Relaxed structures: P-3m1 CaCd2Sb2(01-11) on Fm-3m MgO(100)

2 cells of CaCd2Sb2(01-11) on 9 of MgO(100), with [11-2-3] along [011]; the film is strained by +2.1% and −3.7% in the plane and +1.0% along its normal. The learned potential PET-MAD placed the film on the substrate, for up to three pairs of terminations. DFT then relaxed up to 6 Å on each side of the interface, with the rest of the substrate held and the rest of the film rigid, and the same atoms of each slab alone.

The interface (14 Ca, 28 Cd, 81 Mg, 81 O and 28 Sb atoms), relaxed in r2SCAN+rVV10:
232
Lattice="-8.8772 0 0 -2.9591 -8.8772 0 0 0 60.48" pbc="T T F"
O -10.359 -7.398 7.719
O -7.4 -7.398 7.719
O -4.441 -7.398 7.719
Mg -8.88 -5.918 7.735
Mg -5.921 -5.918 7.735
Mg -2.962 -5.918 7.735
O -7.4 -4.439 7.719
O -4.441 -4.439 7.719
O -1.482 -4.439 7.719
Mg -8.88 -2.959 7.735
Mg -5.921 -2.959 7.735
Mg -2.962 -2.959 7.735
O -7.4 -1.48 7.719
O -4.441 -1.48 7.719
O -1.482 -1.48 7.719
Mg -5.921 0 7.735
Mg -2.962 0 7.735
Mg -0.003 0 7.735
Mg -10.359 -7.398 9.823
Mg -7.4 -7.398 9.823
Mg -4.441 -7.398 9.823
O -8.88 -5.919 9.842
O -5.921 -5.919 9.842
O -2.962 -5.919 9.842
Mg -7.4 -4.439 9.823
Mg -4.441 -4.439 9.823
Mg -1.482 -4.439 9.823
O -8.88 -2.96 9.842
O -5.921 -2.96 9.842
O -2.962 -2.96 9.842
Mg -7.4 -1.48 9.823
Mg -4.441 -1.48 9.823
Mg -1.482 -1.48 9.823
O -5.921 -0.001 9.842
O -2.962 -0.001 9.842
O -0.003 -0.001 9.842
O -10.358 -7.398 11.935
O -7.4 -7.398 11.935
O -4.44 -7.398 11.935
Mg -8.879 -5.918 11.918
Mg -5.92 -5.918 11.918
Mg -2.961 -5.918 11.918
O -7.4 -4.439 11.935
O -4.44 -4.439 11.935
O -1.481 -4.439 11.935
Mg -8.879 -2.959 11.918
Mg -5.92 -2.959 11.918
Mg -2.961 -2.959 11.918
O -7.4 -1.48 11.935
O -4.44 -1.48 11.935
O -1.481 -1.48 11.935
Mg -5.92 0 11.918
Mg -2.961 0 11.918
Mg -0.002 0 11.918
Mg -10.357 -7.398 14.018
Mg -7.398 -7.398 14.018
Mg -4.439 -7.398 14.018
O -8.877 -5.918 14.018
O -5.918 -5.918 14.018
O -2.959 -5.918 14.018
Mg -7.398 -4.439 14.018
Mg -4.439 -4.439 14.018
Mg -1.48 -4.439 14.018
O -8.877 -2.959 14.018
O -5.918 -2.959 14.018
O -2.959 -2.959 14.018
Mg -7.398 -1.48 14.018
Mg -4.439 -1.48 14.018
Mg -1.48 -1.48 14.018
O -5.918 0 14.018
O -2.959 0 14.018
O 0 0 14.018
O -10.357 -7.398 16.11
O -7.398 -7.398 16.11
O -4.439 -7.398 16.11
Mg -8.877 -5.918 16.11
Mg -5.918 -5.918 16.11
Mg -2.959 -5.918 16.11
O -7.398 -4.439 16.11
O -4.439 -4.439 16.11
O -1.48 -4.439 16.11
Mg -8.877 -2.959 16.11
Mg -5.918 -2.959 16.11
Mg -2.959 -2.959 16.11
O -7.398 -1.48 16.11
O -4.439 -1.48 16.11
O -1.48 -1.48 16.11
Mg -5.918 0 16.11
Mg -2.959 0 16.11
Mg 0 0 16.11
Mg -10.357 -7.398 18.203
Mg -7.398 -7.398 18.203
Mg -4.439 -7.398 18.203
O -8.877 -5.918 18.203
O -5.918 -5.918 18.203
O -2.959 -5.918 18.203
Mg -7.398 -4.439 18.203
Mg -4.439 -4.439 18.203
Mg -1.48 -4.439 18.203
O -8.877 -2.959 18.203
O -5.918 -2.959 18.203
O -2.959 -2.959 18.203
Mg -7.398 -1.48 18.203
Mg -4.439 -1.48 18.203
Mg -1.48 -1.48 18.203
O -5.918 0 18.203
O -2.959 0 18.203
O 0 0 18.203
O -10.357 -7.398 20.305
O -7.397 -7.398 20.305
O -4.438 -7.398 20.304
Mg -8.877 -5.919 20.302
Mg -5.918 -5.919 20.302
Mg -2.959 -5.919 20.301
O -7.397 -4.439 20.305
O -4.438 -4.439 20.304
O -1.48 -4.44 20.304
Mg -8.878 -2.959 20.3
Mg -5.917 -2.959 20.301
Mg -2.959 -2.959 20.301
O -7.398 -1.479 20.304
O -4.438 -1.479 20.304
O -1.48 -1.48 20.304
Mg -5.918 0 20.302
Mg -2.959 0 20.301
Mg 0 0.001 20.301
O -2.963 -8.876 22.404
Mg -10.354 -7.4 22.408
Mg -7.398 -7.398 22.408
Mg -4.44 -7.397 22.407
O -8.879 -5.918 22.403
O -5.913 -5.919 22.405
O -2.961 -5.918 22.405
Mg -10.355 -4.441 22.404
Mg -7.397 -4.439 22.403
Mg -4.44 -4.439 22.406
O -8.882 -2.958 22.398
O -5.914 -2.96 22.399
O -2.958 -2.961 22.403
Mg -7.396 -1.479 22.402
Mg -4.44 -1.478 22.406
Mg -1.479 -1.48 22.404
O -5.918 -0.001 22.404
O -2.954 -0.002 22.403
O -10.361 -7.397 24.528
O -7.391 -7.402 24.517
Mg -8.873 -5.924 24.497
Mg -5.924 -5.918 24.497
Mg -2.956 -5.919 24.484
O -7.392 -4.428 24.502
O -4.437 -4.441 24.548
O -1.484 -4.435 24.532
Mg -8.878 -2.963 24.481
Mg -5.916 -2.957 24.488
Mg -2.961 -2.958 24.48
O -7.407 -1.486 24.508
O -4.433 -1.485 24.522
O -1.481 -1.48 24.549
Mg -5.91 0 24.507
Mg -2.963 0 24.485
Mg 0.001 0.001 24.485
O -4.438 -7.399 24.551
Sb -8.386 -5.273 27.603
Sb -6.881 -0.563 27.575
Cd -7.725 -2.884 28.813
Cd -9.005 -7.39 29.327
Cd -6.429 -5.626 29.574
Cd -5.044 -1.278 29.588
Ca -3.294 -8.836 29.651
Ca -1.811 -4.493 29.654
Sb -6.164 -8.214 30.775
Sb -4.64 -3.775 30.786
Sb -9.128 -2.513 31.453
Sb -10.692 -6.929 31.604
Cd -8.089 -7.638 32.829
Cd -6.606 -3.195 32.79
Ca -4.577 -6.21 32.938
Ca -3.039 -1.775 32.913
Cd -9.701 -4.748 33.153
Cd -8.247 -0.392 33.154
Sb -7.245 -5.454 34.518
Sb -5.765 -1.016 34.518
Sb -4.373 -8.668 35.007
Sb -2.894 -4.23 35.007
Cd -9.265 -4.877 36.456
Cd -7.786 -0.438 36.456
Ca -7.078 -7.928 36.565
Ca -5.599 -3.49 36.565
Cd -3.418 -6.538 36.672
Cd -1.939 -2.099 36.672
Sb -9.786 -7.182 38.12
Sb -8.306 -2.744 38.12
Sb -5.435 -5.958 38.609
Sb -3.955 -1.519 38.609
Cd -2.929 -6.605 40.058
Cd -1.449 -2.167 40.058
Ca -8.14 -5.218 40.167
Ca -6.66 -0.779 40.167
Cd -5.959 -8.266 40.274
Cd -4.479 -3.827 40.274
Sb -1.97 -4.472 41.722
Sb -0.49 -0.033 41.722
Sb -7.975 -7.686 42.211
Sb -6.496 -3.247 42.211
Cd -5.47 -8.333 43.66
Cd -3.99 -3.895 43.66
Ca -10.68 -6.946 43.769
Ca -9.201 -2.507 43.769
Cd -7.02 -5.556 43.876
Cd -5.541 -1.117 43.876
Sb -4.511 -6.2 45.324
Sb -3.031 -1.761 45.324
Sb -9.037 -4.976 45.813
Sb -7.557 -0.537 45.813
Cd -6.555 -5.646 47.185
Cd -5.076 -1.207 47.185
Ca -4.31 -8.666 47.415
Ca -2.831 -4.227 47.415
Cd -9.683 -7.232 47.496
Cd -8.204 -2.794 47.496
Sb -7.115 -7.929 48.787
Sb -5.635 -3.49 48.787
Sb -2.677 -6.662 49.578
Sb -1.197 -2.223 49.578
Ca -5.562 -5.996 50.647
Ca -4.082 -1.557 50.647
Cd -9.762 -4.761 50.829
Cd -8.283 -0.322 50.829
Cd -8.571 -7.518 51.276
Cd -7.092 -3.079 51.276
Sb -7.815 -5.297 52.811
Sb -6.336 -0.859 52.811

The strained slab of P-3m1 CaCd2Sb2(01-11) alone (14 Ca, 28 Cd and 28 Sb atoms), relaxed in r2SCAN+rVV10:
70
Lattice="-8.8772 0 0 -2.9591 -8.8772 0 0 0 38.4" pbc="T T F"
Sb -8.402 -5.182 6.564
Sb -6.919 -0.676 6.566
Cd -7.708 -2.911 7.996
Cd -9.105 -7.373 8.129
Cd -6.492 -5.65 8.584
Cd -5.035 -1.258 8.579
Ca -1.805 -4.471 8.703
Ca -0.33 -0.002 8.708
Sb -6.172 -8.219 9.777
Sb -4.669 -3.783 9.791
Sb -9.141 -2.52 10.547
Sb -10.635 -6.954 10.581
Cd -6.586 -3.21 11.837
Cd -8.061 -7.651 11.85
Ca -4.545 -6.224 11.944
Ca -3.052 -1.783 11.938
Cd -9.688 -4.795 12.189
Cd -8.214 -0.377 12.189
Sb -7.221 -5.467 13.546
Sb -5.742 -1.028 13.546
Sb -4.35 -8.681 14.036
Sb -2.87 -4.242 14.036
Cd -9.242 -4.89 15.484
Cd -7.762 -0.451 15.484
Ca -7.055 -7.941 15.594
Ca -5.575 -3.502 15.594
Cd -3.395 -6.551 15.7
Cd -1.915 -2.112 15.7
Sb -9.762 -7.195 17.148
Sb -8.283 -2.756 17.148
Sb -5.411 -5.971 17.638
Sb -3.932 -1.532 17.638
Cd -2.905 -6.618 19.086
Cd -1.426 -2.179 19.086
Ca -8.116 -5.231 19.196
Ca -6.637 -0.792 19.196
Cd -5.936 -8.279 19.303
Cd -4.456 -3.84 19.303
Sb -1.946 -4.484 20.75
Sb -0.467 -0.046 20.75
Sb -7.952 -7.699 21.24
Sb -6.472 -3.26 21.24
Cd -5.446 -8.346 22.688
Cd -3.967 -3.907 22.688
Ca -10.657 -6.959 22.798
Ca -9.178 -2.52 22.798
Cd -6.997 -5.568 22.905
Cd -5.517 -1.13 22.905
Sb -4.487 -6.213 24.352
Sb -3.008 -1.774 24.352
Sb -9.013 -4.988 24.842
Sb -7.534 -0.55 24.842
Cd -6.532 -5.658 26.214
Cd -5.052 -1.22 26.214
Ca -4.287 -8.678 26.444
Ca -2.807 -4.24 26.444
Cd -9.66 -7.245 26.525
Cd -8.18 -2.806 26.525
Sb -7.091 -7.942 27.816
Sb -5.612 -3.503 27.816
Sb -2.653 -6.674 28.607
Sb -1.174 -2.236 28.607
Ca -5.538 -6.009 29.676
Ca -4.059 -1.57 29.676
Cd -9.739 -4.774 29.858
Cd -8.259 -0.335 29.858
Cd -8.548 -7.531 30.305
Cd -7.069 -3.092 30.305
Sb -7.792 -5.31 31.84
Sb -6.312 -0.871 31.84
